Relaxed structures: amorphous As36Ge34Se30

A learned potential made each cell by melting and quenching, and DFT then relaxed it at 0 K.

A cell of the glass, with its volume free (As36Ge34Se30), relaxed in r2SCAN+rVV10:
100
Lattice="13.9558 0 0 0 13.9558 0 0 0 13.9558" pbc="T T T"
Ge 0.791 2.767 0.259
Ge 12.819 9.228 0.53
As 9.475 2.577 0.647
As 8.895 4.97 0.558
Se 9.217 11.65 0.809
Ge 7.342 1.267 1.031
As 2.308 4.937 1.039
Se 5.461 10.204 1.037
Ge 6.582 4.591 1.312
Se 10.847 8.295 1.429
Ge 3.894 6.882 1.51
Ge 2.077 10.269 1.547
Se 3.213 12.41 1.699
As 13.727 0.976 1.891
As 0.628 6.659 1.916
Se 13.749 11.003 2.025
As 7.57 7.963 2.224
Ge 8.38 13.32 2.274
As 6.355 2.658 2.76
Ge 9.12 6.123 2.771
As 10.491 2.561 2.897
As 5.82 6.359 2.852
Ge 1.783 13.943 2.907
As 2.357 8.169 2.962
Ge 2.1 3.603 3.073
Se 10.532 0.168 3.18
Se 3.449 1.64 3.258
As 13.713 2.943 3.398
As 11.208 7.222 3.544
Ge 8.353 2.892 4.097
As 6.057 10.431 4.438
Ge 7.572 12.37 4.426
As 7.584 8.459 4.634
Ge 13.934 10.049 4.652
As 10.027 9.03 4.803
Se 2.403 5.082 4.938
As 8.104 5.161 4.903
As 6.105 0.257 5.071
Se 2.36 10.511 5.081
Ge 1.794 12.822 5.164
Se 0.18 1.857 5.539
As 5.9 4.597 6.02
Se 13.467 12.351 5.991
Ge 10.32 0.29 6.104
As 8.019 1.472 6.067
Se 9.301 12.044 6.054
As 13.813 7.204 6.317
Ge 1.158 3.809 6.549
As 9.998 5.233 6.462
Se 5.586 10.606 6.808
Ge 10.138 7.704 6.874
Ge 5.226 12.958 7
Se 2.953 13.891 6.961
As 13.058 5.019 7.156
Se 5.56 6.517 7.318
As 2.014 7.555 7.482
Ge 7.065 3.174 7.697
As 12.293 8.512 7.696
Ge 0.119 11.472 8.216
Se 2.61 3.64 8.474
Se 8.622 8.509 8.547
As 6.893 13.814 8.546
As 8.949 4.537 8.568
Ge 7.445 6.465 8.835
As 1.718 9.644 8.798
Se 10.239 1.099 8.87
As 11.839 11.59 9.249
Ge 1.714 5.781 9.32
Se 0.045 1.147 9.377
Ge 5.709 1.883 9.523
As 13.301 5.197 9.556
Ge 1.274 13.076 9.825
As 12.304 7.447 9.892
Se 4.964 9.678 10.09
Se 3.612 13.245 10.136
Ge 12.034 13.95 10.065
As 7.732 12.291 10.254
As 0.401 8.675 10.638
Ge 9.052 0.338 10.897
Se 6.538 6.106 11.009
Ge 13.085 10.716 11.175
Ge 3.525 3.565 11.343
Se 7.471 2.176 11.368
Se 2.668 5.93 11.479
Ge 5.935 8.299 11.717
Ge 4.084 11.429 11.759
Se 0.469 12.475 12.038
As 6.3 12.645 12.199
As 11.078 0.231 12.339
Se 2.109 1.852 12.442
Ge 10.851 2.811 12.37
Se 8.101 8.999 12.463
Se 11.476 10.26 12.818
Ge 5.66 1.306 13.04
As 2.189 9.498 13.154
Se 12.767 3.885 13.417
Se 4.973 3.862 13.648
As 0.501 7.645 13.602
Ge 7.283 10.913 13.585
Ge 4.389 8.448 13.672

A cell of the glass, with its volume free (As36Ge34Se30), relaxed in r2SCAN+rVV10:
100
Lattice="13.7817 0 0 0 13.7817 0 0 0 13.7817" pbc="T T T"
Ge 8.341 12.114 0.256
As 9.559 0.419 0.457
Se 0.648 7.139 0.453
As 11.632 12.89 0.523
Se 8.8 4.472 0.611
As 4.127 5.575 0.812
Se 3.131 0.287 1.163
Ge 10.948 5.315 1.388
Se 2.63 10.15 1.351
As 5.427 3.525 1.459
Se 10.551 7.651 1.509
As 0.566 11.243 1.525
As 6.021 7.013 1.621
As 0.071 1.926 1.964
Ge 5.561 11.348 2.009
Se 8.008 10.713 2.087
Ge 1.12 13.511 2.431
As 7.255 4.948 2.475
Ge 7.561 1.349 3.201
Ge 3.852 0.824 3.33
As 3.785 3.267 3.32
Ge 12.016 8.132 3.356
Ge 11.783 4.409 3.509
Ge 13.291 10.279 3.517
As 12.037 1.976 3.647
Se 5.847 13.373 3.749
Ge 4.955 7.499 3.84
Se 2.548 7.489 3.909
Se 11.981 12.174 3.982
As 5.382 9.908 4.353
Se 9.22 0.086 4.472
As 13.239 6.192 4.469
Se 2.132 13.616 4.63
Se 9.822 4.721 4.806
As 7.694 9.925 5.103
Se 10.564 8.641 5.232
Se 7.203 2.776 5.355
Ge 5.002 3.768 5.381
Ge 11.148 6.447 5.798
Se 0.323 9.968 5.752
As 13.33 1.889 5.908
As 5.026 6.182 5.939
Ge 8.233 12.261 5.947
Ge 2.351 8.73 5.97
As 3.996 10.545 6.299
Ge 11.828 13.196 6.365
Se 0.409 4.197 6.467
As 7.354 6.323 6.647
Ge 7.137 8.778 7.215
Se 10.095 11.841 7.337
As 11.398 2.152 7.435
As 4.258 2.491 7.415
Se 6.449 13.073 7.365
Ge 6.591 1.67 7.503
Ge 1.499 11.987 7.932
Se 10.775 6.041 8.057
Ge 12.497 4.31 8.226
As 1.919 7.655 8.179
As 5.184 9.837 8.364
Se 8.984 9.094 8.601
As 4.497 4.548 8.735
Ge 7.002 4.998 8.747
As 8.332 2.893 8.795
Se 12.948 12.646 8.772
As 4.222 7.623 9.018
Se 12.3 9.138 9.066
As 1.24 2.05 9.211
Ge 0.883 9.785 9.228
Ge 12.706 1.22 9.364
Ge 13.769 6.006 9.716
Se 3.158 12.499 9.805
As 5.843 1.061 10.327
Ge 7.51 8.404 10.418
As 8.695 12.625 10.361
Se 8.022 5.956 10.633
Ge 1.224 4.038 10.681
Ge 2.271 0.611 10.869
As 3.752 3.958 11.017
As 6.329 12.518 11.04
As 7.658 2.501 11.171
Ge 11.796 8.479 11.3
Se 11.839 5.964 11.435
As 11.553 2.034 11.461
Ge 3.943 7.582 11.569
Ge 1.265 9.819 11.726
Ge 9.417 0.794 11.76
As 1.493 7.371 11.938
As 4.175 1.729 12.028
As 11.849 11.844 12.049
Se 9.412 8.743 12.098
Ge 9.512 11.145 12.12
As 5.175 5.537 12.324
Se 0.866 13.448 12.574
Se 4.964 9.365 12.72
Ge 3.183 11.117 12.855
Se 0.741 3.628 13
As 12.908 9.82 13.032
Se 6.237 13.085 13.418
Ge 12.87 1.045 13.459
Ge 12.933 5.396 13.538

A cell of the glass, with its volume free (As36Ge34Se30), relaxed in r2SCAN+rVV10:
100
Lattice="13.7999 0 0 0 13.7999 0 0 0 13.7999" pbc="T T T"
Se 13.447 0.396 0.122
Ge 10.871 7.933 0.08
Ge 2.007 1.005 0.29
Se 3.321 6.365 0.444
Ge 8.275 12.882 0.441
As 0.88 10.455 0.596
As 8.885 6.481 0.671
Ge 3.206 11.156 1.159
As 1.55 3.196 1.349
As 6.947 7.651 1.611
As 11.495 3.698 1.736
Ge 13.6 12.36 1.67
As 3.325 13.54 2.022
Se 12.067 7.775 2.105
As 8.065 9.734 2.273
Ge 1.492 8.113 2.368
Se 11.367 11.875 2.369
Ge 9.536 4.907 2.562
Ge 6.116 11.457 2.618
Ge 3.704 5.52 2.7
Se 7.377 3.925 2.826
Se 3.724 9.34 2.813
Se 7.957 13.187 2.751
As 3.53 3.066 2.863
Ge 6.102 5.927 3.244
Ge 0.525 2.071 3.312
Ge 1.246 13.521 3.271
Ge 12.042 9.849 3.404
As 11.828 2.007 3.554
Se 0.513 9.819 4.005
Se 2.137 6.449 4.165
Se 9.937 6.484 4.337
As 5.382 0.68 4.854
As 2.08 3.164 4.911
Se 5.996 10.707 5.075
As 10.387 9.517 5.229
Ge 3.423 10.309 5.196
As 11.928 3.671 5.383
Se 6.116 6.547 5.51
Se 1.67 12.991 5.556
Ge 3.137 1.073 5.777
Se 12.008 13.077 5.783
Se 6.394 2.46 6.175
Ge 8.405 6.384 6.177
Se 8.436 13.045 6.193
As 12.001 8.203 6.621
Ge 10.38 11.564 6.601
Ge 5.883 12.644 6.636
As 9.919 2.897 6.713
Se 3.704 8.427 7.079
As 13.79 9.87 7.129
As 8.531 8.532 7.361
As 12.226 2.8 7.687
Se 4.182 4.974 7.844
Se 0.609 6.081 7.823
Ge 12.393 0.338 7.871
Ge 8.54 0.983 7.952
As 8.727 4.687 7.982
Ge 5.017 2.742 8.133
As 3.356 0.982 8.236
Ge 1.572 8.273 8.203
Ge 5.464 10.105 8.252
As 1.333 2.321 8.513
As 10.552 8.111 8.699
Ge 2.132 4.602 8.942
As 6.688 7.803 8.857
As 10.77 5.642 8.956
As 10.529 11.299 9.082
Se 0.325 13.036 9.123
Ge 13.009 10.9 9.184
Se 10.548 13.697 9.405
Se 3.781 11.378 9.598
As 6.086 3.474 10.197
Se 7.492 11.751 10.175
As 1.663 8.15 10.671
Ge 5.797 13.487 10.822
As 8.044 7.979 10.853
As 0.904 2.226 10.983
Se 7.514 1.771 11.133
As 13.524 9.604 11.245
As 2.03 4.471 11.405
Ge 10.289 5.183 11.365
Ge 2.997 10.085 11.388
Se 11.298 3.037 11.577
As 2.874 0.871 11.746
Ge 4.059 3.058 11.651
As 6.386 6.421 11.684
Ge 6.975 10.021 11.761
As 1.115 11.473 12.18
Se 12.022 6.387 12.557
As 8.117 4.941 12.732
Se 10.597 10.046 12.921
As 4.809 10.024 13.097
Se 10.137 0.176 13.328
Se 5.953 13.297 13.364
Ge 5.235 7.609 13.529
Ge 9.881 2.626 13.624
Ge 7.004 1.892 13.683
Se 5.121 3.459 13.737
Ge 8.387 10.504 13.755

A cell of the glass, with its volume free (As36Ge34Se30), relaxed in r2SCAN+rVV10:
100
Lattice="13.6388 0 0 0 13.6388 0 0 0 13.6388" pbc="T T T"
Se 5.59 4.761 0.05
As 3.357 13.048 0.127
Se 9.305 4.904 0.176
Ge 6.845 10.796 0.302
Se 5.119 1.063 0.499
Se 12.961 10.019 0.522
Ge 7.06 13.254 0.849
As 10.109 1.705 1.396
Ge 9.715 8.557 1.521
Ge 3.415 6.04 1.686
As 11.834 13.527 1.726
As 0.358 1.03 1.841
As 13.194 3.369 1.796
Se 4.88 10.421 1.81
Se 3.029 3.484 1.951
As 7.576 7.42 2.121
Ge 10.119 5.288 2.393
Se 9.611 10.8 2.394
As 11.549 7.341 2.603
As 8.262 0.645 2.785
As 7.146 2.853 2.866
As 11.162 3.138 3.191
Ge 4.722 2.369 3.348
Se 1.355 6.268 3.337
Ge 6.115 9.015 3.257
As 1.008 9.182 3.49
Se 1.218 11.608 3.493
Ge 1.175 3.954 3.589
Se 3.636 0.28 3.756
As 8.415 6.141 4.043
Ge 12.305 12.345 4.117
Se 4.803 7.323 4.313
Ge 9.413 9.954 4.653
As 10.324 7.617 4.782
Ge 2.895 8.547 5.008
Se 13.232 0.793 5.141
As 7.926 3.251 5.233
Se 7.116 9.996 5.211
Se 4.472 3.664 5.45
As 13.017 9.241 5.366
As 6.437 13.239 5.535
Se 12.437 5.132 5.645
Se 9.64 1.642 5.716
Se 3.929 10.609 5.727
Ge 2.111 2.997 5.791
Ge 2.495 0.544 5.924
Ge 1.874 11.773 5.863
As 10.381 11.689 6.188
Ge 6.115 1.918 6.543
Ge 13.423 7.137 6.59
Ge 8.588 13.306 6.631
As 2.243 7.038 6.843
Ge 12.073 1.101 7.345
As 0.33 10.47 7.309
Se 6.425 5.293 7.508
Ge 12.718 3.742 7.628
As 4.245 0.676 7.81
As 5.691 12.313 7.759
Se 1.554 3.904 7.897
As 9.758 8.38 7.85
As 2.229 9.007 8.262
Ge 8.727 5.654 8.4
As 10.637 10.645 8.386
Se 6.04 9.211 8.461
Se 0.482 0.4 8.618
Ge 6.687 3.169 8.604
Ge 11.941 7.418 8.637
As 7.713 13.302 8.928
Se 9.066 3.231 8.981
Se 11.973 5.198 9.492
Ge 8.06 8.694 9.703
Ge 8.632 11.188 9.904
Se 3.022 11.246 10.039
As 3.574 1.392 10.079
As 5.107 6.502 10.093
As 1.278 7.583 10.101
Se 10.713 0.295 10.211
As 12.949 9.039 10.27
Ge 4.991 9.947 10.53
As 7.541 6.445 10.619
Ge 13.047 0.715 10.676
As 5.734 2.459 10.768
Ge 4.089 12.944 11.385
Ge 4.646 4.562 11.506
Ge 10.147 2.524 11.557
Se 2.274 4.358 11.6
As 6.245 11.713 11.623
Se 12.683 2.821 11.676
Ge 9.908 12.251 11.858
As 4.709 8.03 12.035
As 0.443 12.699 12.096
As 2.286 8.428 12.198
Ge 12.26 8.335 12.55
Se 8.435 0.371 12.612
Se 9.87 8.628 12.743
As 1.478 1 13.242
Ge 1.862 6.183 13.216
Se 13.008 6.208 13.336
Ge 7.371 6.485 13.28
Ge 12.049 12.082 13.329

A cell of the glass, with its volume free (As36Ge34Se30), relaxed in r2SCAN+rVV10:
100
Lattice="13.8088 0 0 0 13.8088 0 0 0 13.8088" pbc="T T T"
As 5.01 7.979 0.109
Se 8.666 7.94 0.528
Ge 8.173 0.233 0.643
Ge 0.089 5.176 0.659
Ge 6.85 4.818 0.872
As 13.66 12.925 1.344
As 2.919 2.788 1.446
Ge 11.891 0.876 1.51
Se 8.851 3.805 1.625
Se 11.869 5.704 1.847
As 2.136 6.078 1.778
As 6.656 7.1 1.782
As 4.162 13.399 1.814
Ge 1.58 8.468 1.881
Ge 5.267 3.303 2.03
As 6.233 0.967 2.14
Se 9.827 0.019 2.36
Ge 9.536 8.561 2.681
Se 3.362 9.59 2.922
As 11.565 10.002 3.042
Se 12.957 2.324 3.091
Se 8.166 10.482 3.121
Ge 0.667 0.427 3.313
As 3.012 1.2 3.372
As 13.554 8.577 3.586
Ge 4.367 7.478 3.819
Ge 12.695 6.344 3.986
As 8.974 6.568 4.071
Se 5.102 4.209 4.265
Ge 6.62 0.492 4.548
Se 4.984 12.577 4.664
As 11.562 12.79 4.729
Se 0.701 5.082 4.767
Ge 2.229 6.95 5.436
As 0.149 12.959 5.387
Se 5.583 8.772 5.522
As 8.706 10.397 5.471
As 11.217 10.421 5.473
Se 10.932 6.585 5.562
Ge 6.398 2.759 5.717
Ge 7.859 7.997 5.734
Se 0.716 8.912 5.706
Ge 8.228 12.961 5.841
Se 8.543 3.754 6.039
As 10.345 0.282 6.406
Se 2.11 2.412 6.408
As 11.988 2.69 6.668
Ge 0.13 1.145 6.902
Ge 4.402 13.532 6.862
Se 2.796 11.706 7.194
Se 5.315 2.579 7.819
As 12.966 4.757 7.783
Se 2.529 6.338 7.783
Se 6.938 12.886 7.858
Ge 1.5 4.161 7.951
Ge 5.565 6.607 8.127
Ge 7.901 7.62 8.131
As 12.849 12.02 8.262
As 10.459 12.536 8.328
Ge 8.709 4.221 8.516
Ge 7.492 10.127 8.484
As 9.981 6.461 8.608
As 10.728 2.495 8.882
Ge 6.236 4.407 9.051
As 5.042 9.898 9.113
As 0.089 0.263 9.212
Ge 2.149 12.741 9.191
Se 12.57 8.706 9.512
Se 2.259 3.336 10.05
As 12.089 4.206 10.011
As 10.485 0.363 10.203
As 4.719 7.751 10.249
Se 4.046 13.701 10.243
As 8.021 0.683 10.522
Se 8.822 10.498 10.508
Se 1.537 10.771 10.451
Ge 12.706 10.936 10.562
Ge 5.108 11.606 10.877
As 9.62 6.961 11.016
Se 5.488 3.662 11.201
Ge 0.287 3.62 11.298
Ge 7.466 12.211 11.382
As 9.145 4.621 11.507
Ge 12.004 7.559 11.509
As 2.021 7.527 11.899
As 6.51 7.661 11.94
As 0.084 6.04 12.118
Ge 6.909 5.225 12.265
Se 8.149 1.783 12.691
Ge 1.876 11.453 12.763
Se 4.237 11.092 13.048
As 1.12 0.113 13.241
Se 11.638 2.124 13.284
Se 12.268 9.009 13.435
As 3.398 6.119 13.462
Ge 0.886 9.218 13.451
As 3.461 0.993 13.641
Ge 0.24 2.722 13.698
Ge 10.418 4.528 13.677
Se 7.867 11.846 13.71

A cell of the glass, with its volume free (As36Ge34Se30), relaxed in r2SCAN+rVV10:
100
Lattice="13.8779 0 0 0 13.8779 0 0 0 13.8779" pbc="T T T"
Se 13.216 4.804 0.098
As 11.187 8.753 0.285
Se 4.776 3.798 0.468
Ge 5.311 7.573 0.464
Se 3.488 9.058 0.689
Ge 0.044 6.961 0.963
As 7.704 7.804 0.967
As 10.954 12.665 1.058
Ge 2.886 2.396 1.18
Ge 9.749 10.575 1.176
As 6.159 0.423 1.308
As 0.566 13.519 1.369
Ge 13.107 11.462 1.556
As 2.644 12.271 1.653
As 13.318 3.23 1.894
Ge 4.475 5.729 1.872
Se 6.479 12.062 2.026
As 2.042 5.87 2.247
Ge 3.892 0.406 2.277
Se 8.104 3.55 2.264
As 1.647 3.55 2.946
As 12.462 6.913 3.003
Ge 10.719 1.615 3.263
As 6.824 1.788 3.345
Ge 7.746 8.506 3.326
Se 9.323 10.351 3.562
As 13.815 10.472 3.79
As 2.359 10.985 3.815
Ge 12.66 4.599 3.859
Se 8.628 0.443 4.204
Ge 7.726 4.867 4.24
As 5.353 5.5 4.197
As 2.35 7.273 4.236
Se 5.701 9.329 4.205
Ge 7.343 12.016 4.346
Ge 0.32 0.889 4.413
As 0.022 8.058 4.612
Se 4.049 0.273 4.652
As 9.03 6.904 4.673
Se 12.051 13.622 4.654
Se 10.799 3.529 4.867
As 4.195 3.554 5.037
Ge 1.936 12.957 5.337
Ge 0.203 4.379 5.941
Ge 5.534 7.541 5.87
As 2.446 5.439 6.016
Ge 13.038 11.889 6.228
Se 7.952 3.631 6.256
Se 11.482 9.973 6.262
Se 0.702 2.16 6.672
As 7.887 7.16 6.859
Ge 5.691 3.387 7.022
As 3.491 8.57 6.981
As 5.577 0.97 7.372
As 8.113 9.57 7.357
Se 9.12 13.297 7.479
Se 5.002 11.731 7.646
Se 10.792 6.09 7.79
Ge 13.123 5.572 7.881
As 0.352 7.751 7.875
Ge 2.754 12.616 7.978
As 2.543 6.717 8.236
As 10.356 10.1 8.348
Se 11.237 2.521 8.356
Se 12.816 13.157 8.49
Ge 4.82 9.609 8.714
Ge 7.434 0.435 8.833
Se 5.651 5.032 8.772
Ge 10.725 0.226 9.022
Ge 13.579 1.942 9.118
Ge 3.924 0.653 9.163
Ge 11.099 7.933 9.302
Se 2.777 2.702 9.442
Se 6.979 8.953 9.426
Se 13.462 10.42 9.895
As 8.121 2.481 9.979
Se 13.597 4.514 10.012
Ge 1.907 11.114 9.969
As 13.478 8.02 10.216
Ge 11.082 3.981 10.508
As 6.75 12.622 10.509
Ge 4.571 3.831 10.573
Se 3.508 9.46 10.7
Se 9.499 7.314 10.968
Ge 9.675 0.957 11.184
As 10.13 11.473 11.205
As 5.014 0.226 11.392
As 6.288 2.341 11.615
Se 2.066 12.179 12.136
Se 5.577 6.676 12.171
Se 11.392 2.135 12.268
Ge 9.664 9.275 12.302
As 8.455 13.001 12.301
Ge 3.534 5.287 12.39
Ge 0.431 0.228 12.662
As 11.952 12.179 12.693
Se 2.102 2.126 12.883
As 13.097 10.067 13.381
Ge 4.13 11.221 13.521
As 7.744 9.973 13.693
